Relaxed structures from a DFT study of RuCp2 adsorbed on Ru(10-11)

They can include metastable forms and reference structures, such as a clean host or a free molecule. Learned potentials proposed many of the starting structures, and made any amorphous part.

A slab (C10H10Ru97), relaxed in rev-vdW-DF2 with the first 48 atoms held:
117
Lattice="12.7002 0 0 -2.2867 12.4927 0 0 0 25" pbc="T T F"
Ru -0.196 1.928 6
Ru 6.154 1.928 6
Ru 1.54 4.01 6
Ru 7.89 4.01 6
Ru 3.275 6.092 6
Ru 9.625 6.092 6
Ru -1.339 8.174 6
Ru 5.011 8.174 6
Ru 0.396 10.256 6
Ru 6.746 10.256 6
Ru 2.132 12.338 6
Ru 8.482 12.338 6
Ru 2.401 1.528 6.343
Ru 8.751 1.528 6.343
Ru 4.136 3.61 6.343
Ru 10.486 3.61 6.343
Ru -0.478 5.692 6.343
Ru 5.872 5.692 6.343
Ru 1.257 7.774 6.343
Ru 7.607 7.774 6.343
Ru 2.993 9.856 6.343
Ru 9.343 9.856 6.343
Ru -1.622 11.938 6.343
Ru 4.728 11.938 6.343
Ru 4.419 1.61 8.058
Ru 10.769 1.61 8.058
Ru -0.196 3.692 8.058
Ru 6.154 3.692 8.058
Ru 1.54 5.774 8.058
Ru 7.89 5.774 8.058
Ru 3.275 7.856 8.058
Ru 9.625 7.856 8.058
Ru -1.339 9.939 8.058
Ru 5.011 9.939 8.058
Ru 0.396 12.021 8.058
Ru 6.746 12.021 8.058
Ru 0.665 1.21 8.401
Ru 7.015 1.21 8.401
Ru 2.401 3.292 8.401
Ru 8.751 3.292 8.401
Ru 4.136 5.374 8.401
Ru 10.486 5.374 8.401
Ru -0.478 7.456 8.401
Ru 5.872 7.456 8.401
Ru 1.257 9.539 8.401
Ru 7.607 9.539 8.401
Ru 2.993 11.621 8.401
Ru 9.343 11.621 8.401
Ru 10.761 3.384 10.139
Ru -0.207 5.463 10.139
Ru 2.671 1.302 10.178
Ru 9.025 1.301 10.15
Ru 4.407 3.383 10.159
Ru 6.148 5.468 10.15
Ru 1.53 7.545 10.15
Ru 7.886 7.542 10.151
Ru 3.27 9.628 10.154
Ru 9.613 9.625 10.15
Ru -1.349 11.713 10.159
Ru 5.003 11.707 10.154
Ru 5.258 0.902 10.49
Ru 11.629 0.902 10.487
Ru 0.66 2.979 10.478
Ru 7 2.975 10.479
Ru 2.391 5.056 10.487
Ru 8.748 5.058 10.478
Ru 10.484 7.141 10.478
Ru 4.127 7.15 10.48
Ru -0.482 9.236 10.479
Ru 5.867 9.225 10.479
Ru 1.244 11.323 10.49
Ru 7.594 11.31 10.48
Ru 7.317 0.95 12.144
Ru 9.044 3.039 12.149
Ru 10.778 5.131 12.146
Ru 4.449 5.153 12.134
Ru -0.177 7.213 12.149
Ru 6.18 7.209 12.145
Ru 1.567 9.288 12.144
Ru 7.906 9.28 12.145
Ru 3.299 11.366 12.145
Ru 9.617 11.353 12.134
Ru 0.956 0.921 12.186
Ru 2.737 3.058 12.187
Ru 9.867 0.569 12.426
Ru 5.353 2.694 12.42
Ru 11.588 2.664 12.445
Ru 0.65 4.779 12.445
Ru 7.016 4.751 12.421
Ru 2.401 6.849 12.426
Ru 8.747 6.824 12.43
Ru 4.131 8.91 12.431
Ru 10.474 8.9 12.421
Ru -0.501 10.907 12.42
Ru 5.864 10.989 12.431
Ru 3.581 0.544 12.503
C 0.514 2.128 14.113
C 1.471 3.275 14.113
C 1.306 0.879 14.385
C 2.842 2.72 14.384
H 12.153 2.241 14.462
H 1.169 4.298 14.462
C 2.724 1.258 14.578
H 3.682 3.312 14.747
H -1.411 12.438 14.747
H 3.481 0.627 15.057
Ru 1.512 2.268 16.14
H 11.676 2.65 17.526
H 0.738 4.708 17.533
C 0.045 2.574 17.706
C 0.977 3.662 17.709
H 0.352 0.363 18.025
C 0.774 1.363 17.964
C 2.285 3.128 17.971
H 3.208 3.699 18.039
C 2.156 1.708 18.131
H 2.967 1.012 18.331

A slab (C10H10Ru97), relaxed in rev-vdW-DF2 with the first 48 atoms held:
117
Lattice="12.7002 0 0 -2.2867 12.4927 0 0 0 25" pbc="T T F"
Ru -0.196 1.928 6
Ru 6.154 1.928 6
Ru 1.54 4.01 6
Ru 7.89 4.01 6
Ru 3.275 6.092 6
Ru 9.625 6.092 6
Ru -1.339 8.174 6
Ru 5.011 8.174 6
Ru 0.396 10.256 6
Ru 6.746 10.256 6
Ru 2.132 12.338 6
Ru 8.482 12.338 6
Ru 2.401 1.528 6.343
Ru 8.751 1.528 6.343
Ru 4.136 3.61 6.343
Ru 10.486 3.61 6.343
Ru -0.478 5.692 6.343
Ru 5.872 5.692 6.343
Ru 1.257 7.774 6.343
Ru 7.607 7.774 6.343
Ru 2.993 9.856 6.343
Ru 9.343 9.856 6.343
Ru -1.622 11.938 6.343
Ru 4.728 11.938 6.343
Ru 4.419 1.61 8.058
Ru 10.769 1.61 8.058
Ru -0.196 3.692 8.058
Ru 6.154 3.692 8.058
Ru 1.54 5.774 8.058
Ru 7.89 5.774 8.058
Ru 3.275 7.856 8.058
Ru 9.625 7.856 8.058
Ru -1.339 9.939 8.058
Ru 5.011 9.939 8.058
Ru 0.396 12.021 8.058
Ru 6.746 12.021 8.058
Ru 0.665 1.21 8.401
Ru 7.015 1.21 8.401
Ru 2.401 3.292 8.401
Ru 8.751 3.292 8.401
Ru 4.136 5.374 8.401
Ru 10.486 5.374 8.401
Ru -0.478 7.456 8.401
Ru 5.872 7.456 8.401
Ru 1.257 9.539 8.401
Ru 7.607 9.539 8.401
Ru 2.993 11.621 8.401
Ru 9.343 11.621 8.401
Ru 2.676 1.302 10.149
Ru 4.409 3.383 10.147
Ru 10.761 3.384 10.144
Ru -0.2 5.464 10.149
Ru 6.143 5.462 10.149
Ru 1.531 7.541 10.149
Ru 3.264 9.627 10.144
Ru 9.621 9.624 10.15
Ru 9.022 1.297 10.162
Ru 7.882 7.543 10.155
Ru -1.345 11.71 10.155
Ru 5.004 11.713 10.162
Ru 5.294 0.895 10.494
Ru 11.611 0.901 10.486
Ru 0.656 2.978 10.478
Ru 7.015 2.96 10.495
Ru 2.393 5.063 10.476
Ru 8.744 5.064 10.48
Ru 4.131 7.147 10.478
Ru 10.48 7.144 10.479
Ru -0.484 9.226 10.479
Ru 5.86 9.238 10.486
Ru 1.249 11.308 10.48
Ru 7.592 11.316 10.492
Ru 0.963 0.957 12.147
Ru 2.692 3.045 12.144
Ru 9.065 3.092 12.131
Ru 4.432 5.132 12.144
Ru 10.791 5.134 12.141
Ru -0.178 7.206 12.145
Ru 6.175 7.209 12.147
Ru 1.548 9.282 12.141
Ru 7.925 9.269 12.133
Ru 3.247 11.347 12.132
Ru 9.665 11.357 12.133
Ru 7.309 0.966 12.192
Ru 3.53 0.587 12.424
Ru 5.249 2.682 12.414
Ru 11.647 2.699 12.412
Ru 0.658 4.749 12.425
Ru 7 4.75 12.424
Ru 2.389 6.826 12.425
Ru 8.743 6.822 12.432
Ru 4.098 8.879 12.412
Ru 10.484 8.905 12.428
Ru -0.481 10.993 12.431
Ru 9.968 0.586 12.504
Ru 5.873 10.911 12.504
C 7.592 0.733 14.446
C 9.027 1.091 14.545
C 5.205 11.75 14.543
H 6.771 1.42 14.673
C 6.571 11.209 14.698
C 7.513 12.334 14.699
H 9.388 2.091 14.778
H 4.283 11.219 14.775
H 6.83 10.192 14.983
H 8.559 12.258 14.984
Ru 8.401 0.053 16.417
H 6.734 1.842 18.007
C 7.465 1.043 18.106
H 3.901 11.679 18.119
C 8.886 1.21 18.185
H 9.421 2.156 18.167
C 4.888 12.131 18.159
H 6.257 10.351 18.325
C 6.135 11.43 18.272
C 7.192 12.398 18.289
H 8.255 12.182 18.364

A slab (C10H10Ru97), relaxed in rev-vdW-DF2 with the first 48 atoms held:
117
Lattice="12.7002 0 0 -2.2867 12.4927 0 0 0 25" pbc="T T F"
Ru -0.196 1.928 6
Ru 6.154 1.928 6
Ru 1.54 4.01 6
Ru 7.89 4.01 6
Ru 3.275 6.092 6
Ru 9.625 6.092 6
Ru -1.339 8.174 6
Ru 5.011 8.174 6
Ru 0.396 10.256 6
Ru 6.746 10.256 6
Ru 2.132 12.338 6
Ru 8.482 12.338 6
Ru 2.401 1.528 6.343
Ru 8.751 1.528 6.343
Ru 4.136 3.61 6.343
Ru 10.486 3.61 6.343
Ru -0.478 5.692 6.343
Ru 5.872 5.692 6.343
Ru 1.257 7.774 6.343
Ru 7.607 7.774 6.343
Ru 2.993 9.856 6.343
Ru 9.343 9.856 6.343
Ru -1.622 11.938 6.343
Ru 4.728 11.938 6.343
Ru 4.419 1.61 8.058
Ru 10.769 1.61 8.058
Ru -0.196 3.692 8.058
Ru 6.154 3.692 8.058
Ru 1.54 5.774 8.058
Ru 7.89 5.774 8.058
Ru 3.275 7.856 8.058
Ru 9.625 7.856 8.058
Ru -1.339 9.939 8.058
Ru 5.011 9.939 8.058
Ru 0.396 12.021 8.058
Ru 6.746 12.021 8.058
Ru 0.665 1.21 8.401
Ru 7.015 1.21 8.401
Ru 2.401 3.292 8.401
Ru 8.751 3.292 8.401
Ru 4.136 5.374 8.401
Ru 10.486 5.374 8.401
Ru -0.478 7.456 8.401
Ru 5.872 7.456 8.401
Ru 1.257 9.539 8.401
Ru 7.607 9.539 8.401
Ru 2.993 11.621 8.401
Ru 9.343 11.621 8.401
Ru 4.412 3.381 10.146
Ru 6.147 5.462 10.146
Ru 1.533 7.544 10.148
Ru 7.881 7.543 10.15
Ru 2.678 1.301 10.15
Ru 9.018 1.305 10.169
Ru 10.751 3.38 10.163
Ru -0.202 5.465 10.153
Ru 3.266 9.626 10.153
Ru 9.623 9.624 10.152
Ru -1.343 11.704 10.152
Ru 5.002 11.719 10.163
Ru 5.281 0.903 10.493
Ru 11.617 0.898 10.476
Ru 0.648 2.979 10.476
Ru 6.997 2.99 10.494
Ru 2.394 5.054 10.476
Ru 8.74 5.053 10.493
Ru 4.137 7.146 10.476
Ru 10.479 7.145 10.478
Ru -0.481 9.223 10.481
Ru 5.864 9.236 10.476
Ru 1.25 11.309 10.478
Ru 7.599 11.314 10.476
Ru 0.96 0.959 12.139
Ru 2.696 3.035 12.141
Ru 4.409 5.147 12.131
Ru 10.8 5.138 12.141
Ru -0.172 7.206 12.145
Ru 6.178 7.212 12.141
Ru 1.559 9.282 12.145
Ru 7.908 9.294 12.139
Ru 3.281 11.354 12.141
Ru 9.658 11.358 12.142
Ru 7.32 0.942 12.19
Ru 9.069 3.041 12.191
Ru 9.937 0.539 12.421
Ru 3.507 0.563 12.423
Ru 11.652 2.66 12.425
Ru 0.666 4.741 12.426
Ru 2.397 6.824 12.428
Ru 8.755 6.859 12.423
Ru 4.134 8.902 12.426
Ru 10.481 8.906 12.429
Ru -0.482 10.99 12.429
Ru 5.872 10.962 12.425
Ru 5.251 2.646 12.477
Ru 7.02 4.77 12.478
C 8.008 2.158 14.319
C 6.576 1.788 14.41
C 8.1 3.634 14.412
H 6.219 0.787 14.644
H 8.826 1.482 14.574
H 9.016 4.175 14.645
C 5.802 3.025 14.66
C 6.739 4.16 14.661
H 4.781 3.066 15.039
H 6.504 5.154 15.039
Ru 7.262 2.774 16.313
H 9.673 2.034 17.79
H 7.574 0.318 17.873
C 8.63 2.306 17.936
C 7.521 1.399 17.981
C 8.122 3.637 18.104
H 8.713 4.549 18.113
H 5.318 1.773 18.246
C 6.327 2.169 18.177
C 6.697 3.552 18.26
H 6.018 4.388 18.411

A slab (C10H10Ru97), relaxed in rev-vdW-DF2 with the first 48 atoms held:
117
Lattice="12.7002 0 0 -2.2867 12.4927 0 0 0 25" pbc="T T F"
Ru -0.196 1.928 6
Ru 6.154 1.928 6
Ru 1.54 4.01 6
Ru 7.89 4.01 6
Ru 3.275 6.092 6
Ru 9.625 6.092 6
Ru -1.339 8.174 6
Ru 5.011 8.174 6
Ru 0.396 10.256 6
Ru 6.746 10.256 6
Ru 2.132 12.338 6
Ru 8.482 12.338 6
Ru 2.401 1.528 6.343
Ru 8.751 1.528 6.343
Ru 4.136 3.61 6.343
Ru 10.486 3.61 6.343
Ru -0.478 5.692 6.343
Ru 5.872 5.692 6.343
Ru 1.257 7.774 6.343
Ru 7.607 7.774 6.343
Ru 2.993 9.856 6.343
Ru 9.343 9.856 6.343
Ru -1.622 11.938 6.343
Ru 4.728 11.938 6.343
Ru 4.419 1.61 8.058
Ru 10.769 1.61 8.058
Ru -0.196 3.692 8.058
Ru 6.154 3.692 8.058
Ru 1.54 5.774 8.058
Ru 7.89 5.774 8.058
Ru 3.275 7.856 8.058
Ru 9.625 7.856 8.058
Ru -1.339 9.939 8.058
Ru 5.011 9.939 8.058
Ru 0.396 12.021 8.058
Ru 6.746 12.021 8.058
Ru 0.665 1.21 8.401
Ru 7.015 1.21 8.401
Ru 2.401 3.292 8.401
Ru 8.751 3.292 8.401
Ru 4.136 5.374 8.401
Ru 10.486 5.374 8.401
Ru -0.478 7.456 8.401
Ru 5.872 7.456 8.401
Ru 1.257 9.539 8.401
Ru 7.607 9.539 8.401
Ru 2.993 11.621 8.401
Ru 9.343 11.621 8.401
Ru 10.763 3.384 10.149
Ru -0.2 5.467 10.139
Ru 1.529 7.541 10.139
Ru 3.265 9.625 10.148
Ru 2.672 1.304 10.159
Ru 9.028 1.294 10.152
Ru 4.403 3.388 10.166
Ru 6.141 5.465 10.159
Ru 7.883 7.547 10.155
Ru 9.619 9.626 10.152
Ru -1.349 11.708 10.155
Ru 5.008 11.708 10.152
Ru 5.269 0.906 10.477
Ru 11.623 0.898 10.481
Ru 0.66 2.991 10.496
Ru 7 2.983 10.477
Ru 2.382 5.072 10.484
Ru 8.734 5.06 10.476
Ru 4.119 7.141 10.496
Ru 10.482 7.138 10.479
Ru -0.479 9.225 10.479
Ru 5.865 9.226 10.481
Ru 1.251 11.318 10.476
Ru 7.604 11.306 10.481
Ru 0.957 0.946 12.145
Ru 7.324 0.953 12.141
Ru 9.046 3.038 12.139
Ru 10.779 5.12 12.14
Ru -0.189 7.215 12.14
Ru 6.184 7.217 12.145
Ru 1.56 9.296 12.14
Ru 7.915 9.287 12.146
Ru 3.295 11.376 12.139
Ru 9.645 11.364 12.146
Ru 2.711 3.011 12.183
Ru 4.469 5.12 12.183
Ru 3.546 0.549 12.427
Ru 9.887 0.579 12.429
Ru 5.31 2.631 12.43
Ru 11.594 2.646 12.419
Ru 7.041 4.742 12.427
Ru 8.753 6.823 12.426
Ru 4.141 8.941 12.419
Ru 10.488 8.902 12.428
Ru -0.481 10.983 12.426
Ru 5.866 10.992 12.429
Ru 0.634 4.723 12.494
Ru 2.411 6.854 12.494
C 2.19 4.259 14.107
C 3.149 5.404 14.105
H 2.56 3.19 14.21
H 4.268 5.227 14.208
C 0.954 4.728 14.807
C 2.473 6.539 14.806
H 0.131 4.094 15.127
H 2.955 7.461 15.124
C 1.183 6.079 15.268
H 0.44 6.702 15.762
Ru 2.663 4.841 16.227
H 5.266 3.596 16.82
H 3.038 2.101 17.193
C 4.349 3.925 17.304
C 3.169 3.138 17.494
C 4.094 5.236 17.823
H 4.791 6.07 17.817
C 2.186 3.958 18.148
H 1.187 3.646 18.441
C 2.762 5.255 18.357
H 2.276 6.103 18.831
